Relaxed crystal structures

ThP2 (Fm-3m), relaxed in r2SCAN+rVV10:
{"group": "Fm-3m", "cell": {"a": 6.697}, "sites": [["Th", "4a", 0, 0, 0], ["P", "8c", 0.25, 0.25, 0.25]]}
